Relaxed surfaces of Te9Sc12As6Cs (P-62m)

Miller indices refer to the conventional cell with roughly a = 6.9 Å, c = 19.1 Å. A slab's termination, or an adsorbate's site, needn't be the most stable one. Unless it was free, the lattice is the bulk crystal's, which may come from another functional.

A (10-11) slab (12 As, 2 Cs, 24 Sc and 18 Te atoms), relaxed in r2SCAN+rVV10 with the first 25 atoms held:
56
Lattice="6.9358 0 0 3.4679 20.0228 0 0 0 29.8511" pbc="T T F"
Sc 5.768 11.722 12.483
Sc 4.626 18.829 12.616
As 3.468 0.121 13.033
As 3.468 13.298 12.979
Sc 8.089 14.611 13.392
Sc 5.786 1.691 13.537
Te 4.636 9.545 13.92
Te 1.168 3.271 14.001
Te 5.778 16.419 13.96
Sc 2.318 11.124 14.384
Sc 8.089 18.227 14.529
As 6.936 12.694 14.888
As 3.468 19.54 14.942
Sc 4.626 14.009 15.304
Sc 2.301 1.093 15.437
Te 8.104 8.957 15.789
Te 4.599 2.663 15.931
Te 9.249 15.819 15.869
Sc 5.786 10.517 16.313
Sc 4.626 17.626 16.442
Cs 6.936 5.507 16.825
As 3.468 12.094 16.798
As 6.936 18.942 16.853
Sc 8.093 13.41 17.209
Sc 5.786 0.496 17.338
Te 7.104 14.546 7.177
Sc 5.484 13.189 8.891
As 3.359 14.506 9.309
Sc 7.941 15.656 9.548
Te 3.858 2.238 9.72
Te 4.591 10.739 9.895
Te 5.863 17.725 10.015
Sc 2.387 12.428 10.725
Sc 7.975 19.678 10.706
Cs 3.53 7.314 11.142
As 6.89 13.822 11.123
As 6.856 0.688 11.241
Sc 4.605 15.375 11.445
Sc 2.038 1.961 11.71
Te 8.082 10.131 11.906
Te 9.206 17.091 11.975
Te 5.764 15.144 17.846
Te 1.183 2.052 17.921
Sc 2.136 10.195 18.035
Sc 8.111 16.848 18.397
As 7.057 11.608 18.738
As 3.442 18.4 18.706
Te 4.544 9.385 18.994
Sc 4.67 12.572 19.015
Sc 5.884 19.802 19.126
Te 2.51 14.456 19.829
Te 4.608 1.469 19.88
Sc 4.508 16.587 20.3
As 6.873 17.709 20.524
Sc 8.978 19.072 20.931
Te 3.689 17.741 22.65

A (10-11) slab (18 As, 3 Cs, 36 Sc and 27 Te atoms), relaxed in r2SCAN+rVV10 with the first 24 atoms held:
84
Lattice="6.9358 0 0 3.4679 20.0228 0 0 0 35.5811" pbc="T T F"
Sc 2.301 1.093 15.437
Te 8.104 8.957 15.789
Te 4.599 2.663 15.931
Te 9.249 15.819 15.869
Sc 5.786 10.517 16.313
Sc 4.626 17.626 16.442
Cs 6.936 5.507 16.825
As 3.468 12.094 16.798
As 6.936 18.942 16.853
Sc 8.093 13.41 17.209
Sc 5.786 0.496 17.338
Te 4.599 8.35 17.719
Te 5.781 15.217 17.781
Te 1.168 2.056 17.862
Sc 2.301 9.92 18.213
Sc 8.093 17.027 18.346
As 6.936 11.496 18.709
As 3.468 18.342 18.763
Sc 4.621 12.809 19.122
Sc 5.786 19.912 19.267
Te 8.104 7.743 19.65
Te 4.636 1.469 19.731
Te 9.246 14.617 19.69
Sc 5.786 9.322 20.114
Te 7.123 14.452 7.195
Sc 5.488 13.128 8.923
As 3.373 14.473 9.322
Sc 7.943 15.605 9.549
Te 3.74 2.047 9.629
Te 4.563 10.688 9.919
Te 5.852 17.664 10.02
Sc 2.397 12.408 10.755
Sc 7.932 19.627 10.787
As 6.894 13.796 11.152
As 6.83 0.613 11.262
Cs 3.392 7.18 11.324
Sc 4.609 15.32 11.468
Sc 2.008 1.921 11.718
Te 8.074 10.13 11.901
Te 9.187 17.036 11.983
Sc 5.757 11.673 12.486
Sc 4.609 18.718 12.55
As 3.487 13.294 13.025
As 3.434 0.127 13.146
Sc 8.087 14.608 13.432
Sc 5.844 1.51 13.624
Te 1.094 3.426 13.854
Te 4.629 9.497 13.915
Te 5.794 16.401 13.982
Sc 2.317 11.123 14.386
Sc 8.094 18.18 14.556
As 6.932 12.656 14.876
As 3.483 19.518 14.965
Sc 4.637 14.003 15.33
Sc 4.643 16.433 20.232
As 3.474 10.878 20.602
As 6.94 17.767 20.688
Sc 8.14 12.257 20.985
Sc 9.237 19.303 21.174
Te 4.518 7.016 21.546
Te 5.826 14.048 21.563
Te 1.124 0.867 21.681
Sc 2.287 8.797 22.097
Sc 8.11 15.821 22.135
As 6.913 10.361 22.345
As 3.513 17.106 22.545
Cs 3.359 3.621 22.69
Sc 4.638 11.721 22.938
Sc 5.787 18.739 23.11
Sc 5.548 8.453 23.638
Te 9.228 13.376 23.562
Te 4.666 0.22 23.689
Sc 4.663 15.07 24.102
As 3.562 9.867 24.389
As 6.934 16.59 24.425
Sc 8.062 10.778 24.667
Sc 9.385 17.974 24.836
Te 7.867 7.811 24.897
Te 5.967 12.677 25.532
Te 4.606 19.675 25.648
Sc 7.998 14.78 26.024
As 3.432 15.889 26.25
Sc 5.535 17.252 26.663
Te 7.182 15.917 28.38

A (21-33) slab (30 As, 5 Cs, 60 Sc and 45 Te atoms), relaxed in r2SCAN+rVV10 with the first 84 atoms held:
140
Lattice="18.3505 0 0 1.3108 20.2785 0 0 0 31.4021" pbc="T T F"
Te 7.009 9.764 12.467
Te 0.456 3.387 12.603
Sc 17.477 14.682 12.593
Sc 16.605 1.592 12.737
As 9.175 13.127 12.845
As 15.729 20.059 12.907
Sc 0.863 11.318 13.008
Te 10.928 9.523 13.141
Te 11.36 16.466 13.231
Sc 13.547 18.505 13.158
Te 4.374 3.146 13.278
Sc 3.055 14.426 13.31
Sc 2.193 1.331 13.468
As 13.108 12.873 13.558
As 1.311 19.805 13.62
Sc 4.808 11.069 13.707
Te 14.832 9.258 13.885
Te 15.293 16.211 13.946
Sc 17.477 18.252 13.866
Te 8.278 2.881 14.021
Sc 6.993 14.172 14.023
Sc 6.106 1.078 14.177
Cs 10.486 5.945 14.302
As 17.04 12.622 14.272
As 5.243 19.548 14.331
Sc 8.747 10.809 14.437
Te 18.806 9.001 14.605
Sc 3.055 17.997 14.583
Te 12.252 2.624 14.742
Sc 10.924 13.919 14.731
Te 19.223 15.957 14.658
Sc 10.051 0.829 14.876
As 2.622 12.365 14.984
As 9.175 19.296 15.045
Sc 12.66 10.556 15.146
Te 4.374 8.761 15.28
Sc 6.993 17.742 15.297
Te 16.171 2.384 15.416
Sc 14.852 13.664 15.448
Te 4.806 15.704 15.369
Sc 13.99 0.569 15.606
As 6.554 12.111 15.697
Sc 16.605 10.307 15.845
As 13.108 19.042 15.758
Te 8.278 8.496 16.023
Sc 10.924 17.49 16.004
Te 8.739 15.449 16.085
Te 1.724 2.119 16.159
Sc 18.79 13.409 16.162
Sc 17.903 0.316 16.315
Cs 3.932 5.183 16.44
As 10.486 11.859 16.41
As 17.04 18.785 16.47
Sc 2.193 10.046 16.575
Te 12.252 8.239 16.744
Sc 14.852 17.234 16.721
Te 12.669 15.195 16.797
Te 5.699 1.862 16.88
Sc 4.37 13.157 16.87
Sc 3.497 0.067 17.014
As 14.418 11.602 17.122
As 2.622 18.534 17.184
Sc 6.106 9.793 17.285
Te 16.171 7.998 17.418
Sc 18.79 16.98 17.435
Te 16.603 14.941 17.508
Te 9.617 1.621 17.554
Sc 8.298 12.901 17.586
Sc 8.747 20.085 17.744
As 18.351 11.348 17.835
As 6.554 18.28 17.896
Sc 10.051 9.544 17.983
Sc 4.37 16.727 18.143
Te 1.724 7.733 18.162
Te 2.186 14.686 18.223
Te 13.521 1.356 18.298
Sc 12.236 12.647 18.3
As 3.932 11.097 18.549
Sc 12.66 19.832 18.454
Cs 15.729 4.42 18.578
As 10.486 18.023 18.608
Sc 13.99 9.284 18.714
Te 6.115 14.432 18.935
Sc 8.298 16.472 18.86
Te 1.681 12.542 7.966
Te 5.759 12.528 8.752
Cs 5.917 8.815 9.011
Te 9.504 11.148 9.446
Sc 18.005 12.91 9.706
Te 13.378 12.353 10.077
Sc 3.409 12.55 10.2
As 15.965 14.426 10.607
Te 17.382 10.431 10.849
Sc 7.41 12.175 10.969
As 1.334 13.752 11.549
Te 3.056 10.088 11.616
Sc 11.076 11.803 11.573
Sc 13.652 14.693 11.798
Cs 17.276 6.808 12.085
As 5.229 13.491 12.244
Sc 15.273 11.689 12.26
Te 17.539 1.021 19.135
Sc 16.226 12.342 19.108
Sc 17.87 9.143 19.18
Sc 16.602 19.571 19.208
As 7.855 10.731 19.272
As 14.446 17.737 19.283
Te 10.065 14.186 19.537
Sc 12.235 16.217 19.497
Sc 1.854 12.335 19.675
Sc 2.264 19.163 19.758
Te 3.045 0.726 19.889
As 11.727 10.424 19.932
As 18.37 17.467 20.05
Sc 5.716 12.001 20.305
Te 13.989 13.885 20.285
Sc 16.233 15.808 20.292
Sc 6.143 18.898 20.451
Te 6.933 0.485 20.606
As 15.675 10.19 20.654
As 4.001 17.197 20.746
Sc 9.629 11.775 20.979
Sc 10.026 18.681 21.135
Te 17.992 13.552 21.165
Sc 1.793 15.677 21.217
Te 10.88 0.214 21.287
Sc 13.486 11.371 21.513
As 7.854 16.934 21.512
Sc 5.716 15.341 21.563
Sc 13.979 18.392 21.82
Te 3.563 13.298 21.877
Te 16.174 20.232 22.079
Sc 9.604 15.059 22.177
As 11.686 16.749 22.152
Te 7.475 13.057 22.545
Sc 17.579 17.891 22.594
Sc 13.347 14.958 22.814
As 15.503 16.335 22.841
Te 11.51 12.738 23.255
Te 1.461 16.786 23.724
